Relaxed surfaces of SrWN3 (P21/c)

Miller indices refer to the conventional cell with roughly a = 7.3 Å, b = 5.7 Å, c = 9.9 Å, beta = 131.5°. A slab's termination, or an adsorbate's site, needn't be the most stable one. Unless it was free, the lattice is the bulk crystal's, which may come from another functional.

A (10-1) slab (24 N, 8 Sr and 8 W atoms), relaxed in r2SCAN with the first 18 atoms held:
40
Lattice="5.6285 0 0 0 7.4742 0 0 0 29.5326" pbc="T T F"
N 1.344 6.08 12.187
Sr 4.113 5.498 12.338
N 0.473 1.348 12.472
W 4.198 1.676 12.636
W 1.384 7.396 13.376
N 3.287 0.25 13.54
Sr 1.299 3.574 13.674
N 4.158 2.992 13.825
N 5.241 5.487 14.741
N 0.387 6.609 14.791
N 1.47 1.63 15.708
Sr 4.33 1.048 15.858
N 2.341 4.372 15.993
W 4.245 4.7 16.157
W 1.43 2.945 16.896
N 5.155 3.273 17.061
Sr 1.515 6.598 17.195
N 4.284 6.016 17.345
N 4.959 0.159 8.09
Sr 4.345 2.539 8.71
N 1.573 2.973 8.797
N 2.446 5.883 8.971
W 4.245 6.504 9.261
W 1.472 4.469 9.738
N 5.255 4.908 9.796
Sr 1.422 0.617 10.103
N 4.126 0.113 10.727
N 3.14 2.581 11.237
N 2.495 3.72 11.297
N 3.134 0.902 18.236
N 2.488 2.041 18.296
N 1.502 4.508 18.806
Sr 4.206 4.004 19.429
N 0.373 7.188 19.736
W 4.157 0.153 19.794
W 1.383 5.592 20.271
N 3.183 6.213 20.562
N 4.056 1.649 20.736
Sr 1.284 2.082 20.823
N 0.669 4.463 21.443

A (10-1) slab (24 N, 8 Sr and 8 W atoms), relaxed in r2SCAN with the first 18 atoms held:
40
Lattice="5.6285 0 0 0 7.4742 0 0 0 29.5326" pbc="T T F"
N 1.344 6.08 12.187
Sr 4.113 5.498 12.338
N 0.473 1.348 12.472
W 4.198 1.676 12.636
W 1.384 7.396 13.376
N 3.287 0.25 13.54
Sr 1.299 3.574 13.674
N 4.158 2.992 13.825
N 5.241 5.487 14.741
N 0.387 6.609 14.791
N 1.47 1.63 15.708
Sr 4.33 1.048 15.858
N 2.341 4.372 15.993
W 4.245 4.7 16.157
W 1.43 2.945 16.896
N 5.155 3.273 17.061
Sr 1.515 6.598 17.195
N 4.284 6.016 17.345
N 4.961 0.271 8.159
Sr 4.347 2.684 8.673
N 1.542 3.05 8.793
N 2.444 5.923 8.96
W 4.226 6.587 9.293
W 1.469 4.538 9.754
N 5.252 5.012 9.821
Sr 1.396 0.693 10.087
N 4.034 0.137 10.789
N 3.298 2.714 11.202
N 2.427 3.689 11.303
N 3.202 0.933 18.23
N 2.331 1.907 18.331
N 1.595 4.485 18.744
Sr 4.232 3.929 19.446
N 0.376 7.084 19.711
W 4.16 0.083 19.779
W 1.402 5.509 20.24
N 3.185 6.172 20.572
N 4.087 1.572 20.74
Sr 1.281 1.938 20.86
N 0.667 4.351 21.374
